Relaxed structures: Pnma YAlO3(001) on Ia-3 Ho2O3(110)

2 cells of YAlO3(001) on 1 of Ho2O3(110), with [110] along [1-1-1]; the film is strained by +0.9% and −1.1% in the plane and +0.1% along its normal. The learned potential PET-MAD placed the film on the substrate, for up to three pairs of terminations. DFT then relaxed up to 6 Å on each side of the interface, with the rest of the substrate held and the rest of the film rigid, and the same atoms of each slab alone.

The interface (Al28Ho40O144Y28), relaxed in r2SCAN+rVV10:
240
Lattice="9.0931 0 0 -3.031 8.573 0 0 0 50.4" pbc="T T F"
O 0.842 4.227 6.941
O 3.809 2.333 6.999
Ho 4.295 0.214 7.119
O 6.609 5.887 7.152
O 2.426 6.913 7.187
Ho 1.524 2.198 7.302
Ho 4.576 6.478 7.34
O -0.674 1.921 7.509
Ho -1.246 4.128 7.49
O 2.256 0.013 7.554
Ho 1.705 5.299 8.661
O 4.006 5.184 8.939
O 5.21 7.761 8.911
O 5.203 0.79 8.963
Ho -1.695 7.21 8.985
Ho 4.366 2.966 9.054
O 2.053 3.067 9.232
O 6.547 3.356 9.207
O -0.467 5.348 9.201
Ho 7.418 1.241 9.315
O -0.733 8.477 10.625
O 2.029 6.371 10.698
Ho 4.343 6.563 10.741
O -0.46 2.288 10.892
Ho -1.501 4.295 10.964
O 6.536 6.288 11.03
Ho 1.511 8.571 10.975
Ho 1.721 2.015 11.192
O 4.027 2.207 11.188
O 6.798 0.069 11.289
Ho -1.319 7.362 12.602
O 6.531 3.208 12.678
O 4.023 5.537 12.688
Ho 7.774 1.349 12.843
O -0.469 5.212 12.766
Ho 1.712 5.636 12.843
O 2.039 3.439 12.92
O 0.848 0.797 13.008
O 0.848 7.782 12.998
Ho 4.35 3.354 13.083
O 3.879 8.567 14.378
Ho 7.381 4.426 14.458
O -2.309 6.666 14.466
O 3.753 1.824 14.611
Ho 1.515 2.143 14.699
Ho 4.546 6.43 14.699
O -0.722 2.463 14.787
O 2.309 6.194 14.931
Ho 1.712 8.434 14.94
O 5.214 4.292 15.02
Ho 7.774 0.933 16.314
O 2.183 3.49 16.39
O -0.848 5.078 16.4
O 0.992 0.848 16.478
Ho 4.35 2.937 16.555
Ho -1.712 7.223 16.555
O 0.468 7.648 16.632
O 5.593 1.078 16.72
O 5.07 7.323 16.71
Ho 1.319 5.497 16.796
O 5.34 4.203 18.091
O 8.101 2.098 18.179
Ho 1.319 2.282 18.171
O 2.563 6.57 18.323
Ho 4.546 0 18.411
Ho -1.516 4.287 18.411
O 3.5 2.003 18.499
O -2.039 6.475 18.644
O 0.722 4.37 18.732
Ho 4.743 6.291 18.652
Ho 4.744 3.075 20.029
O 1.004 1.251 20.113
O 0.455 7.491 20.108
O 5.592 0.917 20.214
Ho 7.776 1.345 20.231
Ho 1.713 5.633 20.278
O 5.068 7.728 20.333
O 6.921 3.494 20.414
O 3.874 5.096 20.422
Ho -1.741 7.648 20.473
O 3.694 2.312 21.818
Ho 4.304 0.122 21.895
O 0.87 4.27 21.873
O 6.748 6.113 22.02
Ho 1.503 2.135 22.165
Ho 4.489 6.39 22.173
O 2.28 6.777 22.216
O 8.402 1.825 22.304
Ho -1.342 4.127 22.4
O -0.876 8.566 22.462
O 3.856 4.966 23.559
Ho 1.693 5.181 23.747
O 6.501 3.145 23.782
Ho -1.716 7.18 23.833
Ho 7.156 1.076 23.937
Ho 4.376 2.946 23.855
O 5.051 0.696 23.967
O 5.229 7.635 24.148
O -0.596 5.368 24.208
O 2.023 2.957 24.263
O 1.412 5.259 25.99
O -1.606 7.281 26.031
O 7.268 1.02 26.071
O 4.445 2.951 26.072
O 0.776 1.2 26.545
Y 2.187 3.14 26.46
O 3.944 5.586 26.546
Y 5.24 7.516 26.474
Y -0.731 5.322 26.691
Y 5.157 0.987 26.901
Al 2.119 0.001 27.089
Al 8.303 2.105 27.094
O 6.96 3.494 27.118
Al 5.201 4.308 27.062
Al 2.329 6.342 27.081
O 0.841 7.684 27.112
O 2.977 1.484 27.89
O 0.381 3.371 27.865
O 6.017 5.824 27.918
O 3.385 7.683 27.889
O 7.959 1.295 28.623
O 4.554 3.697 28.605
O 1.939 5.556 28.609
O -1.525 7.992 28.624
O -0.647 5.555 29.029
O 5.383 1.267 29.086
Al 6.853 0.11 29.518
Y 0.929 1.388 29.51
Al 3.806 2.262 29.514
Al 0.79 4.396 29.485
Y 4 5.682 29.496
Al -2.236 6.525 29.474
Y 6.698 3.128 29.58
Y 0.631 7.38 29.592
O 2.219 3.205 29.924
O 5.259 7.513 29.934
O 3.189 0.814 30.585
O -0.359 3.326 30.575
O 6.228 5.103 30.586
O 2.672 7.612 30.585
O 7.194 1.175 31.073
O 4.701 2.937 31.068
O 1.132 5.458 31.063
O -1.349 7.212 31.062
O 0.718 1.078 31.683
O 3.749 5.364 31.683
Al 2.296 0.098 32.114
Y 5.181 0.965 32.055
Al -0.735 2.241 32.115
Al 5.327 4.385 32.114
Y -0.881 5.252 32.055
Al 2.296 6.528 32.115
Y 2.442 3.518 32.177
Y 5.473 7.804 32.177
O 6.906 3.404 32.546
O 0.844 7.691 32.546
O 2.911 1.537 33.191
O 0.418 3.304 33.19
O 5.942 5.823 33.191
O 3.449 7.59 33.19
O 7.996 1.16 33.629
O 4.425 3.68 33.626
O 1.934 5.447 33.629
O -1.637 7.966 33.626
O 5.391 1.262 34.272
O -0.671 5.548 34.272
Y 0.927 1.372 34.641
Y 3.958 5.659 34.641
Al 6.843 0.097 34.703
Al 3.811 2.241 34.703
Al 0.781 4.384 34.703
Al -2.251 6.528 34.703
Y 6.697 3.107 34.763
Y 0.635 7.394 34.763
O 2.233 3.22 35.134
O 5.264 7.506 35.134
O 3.198 0.801 35.779
O -0.374 3.319 35.775
O 6.229 5.088 35.779
O 2.657 7.606 35.775
O 7.204 1.176 36.218
O 4.713 2.945 36.213
O 1.142 5.463 36.218
O -1.349 7.232 36.213
O 0.718 1.078 36.858
O 3.749 5.364 36.858
Y 5.181 0.965 37.23
Y -0.881 5.252 37.23
Al 2.296 0.098 37.289
Al -0.735 2.241 37.29
Al 5.327 4.385 37.289
Al 2.296 6.528 37.29
Y 2.442 3.518 37.352
Y 5.473 7.804 37.352
O 6.906 3.404 37.72
O 0.844 7.691 37.72
O 2.915 1.55 38.34
O 0.427 3.306 38.34
O 5.946 5.836 38.34
O 3.458 7.593 38.34
O 8.002 1.149 38.8
O 4.416 3.684 38.8
O 1.94 5.435 38.8
O -1.646 7.971 38.8
O 5.403 1.276 39.453
O -0.659 5.562 39.453
Y 0.914 1.357 39.828
Y 3.945 5.644 39.828
Al 6.849 0.103 39.879
Al 3.815 2.248 39.88
Al 0.787 4.39 39.879
Al -2.247 6.535 39.88
Y 6.685 3.091 39.958
Y 0.623 7.378 39.958
O 2.217 3.2 40.314
O 5.248 7.487 40.314
O 3.145 0.808 40.845
O -0.348 3.278 40.845
O 6.176 5.094 40.845
O 2.682 7.564 40.845
O 7.261 1.17 41.432
O 4.684 2.993 41.43
O 1.199 5.456 41.432
O -1.378 7.279 41.43
O 0.665 1.005 42.31
O 3.696 5.292 42.31
Al 2.422 0.184 42.39
Al -0.694 2.387 42.39
Al 5.453 4.47 42.39
Al 2.337 6.674 42.39
Y 2.34 3.378 42.531
Y 5.371 7.665 42.531
Y 5.203 0.994 42.569
Y -0.859 5.281 42.569
O 6.843 3.312 42.819
O 0.781 7.599 42.819
O 3.173 1.551 43.366
O 0.342 3.55 43.367
O 6.204 5.837 43.366
O 3.373 7.837 43.367
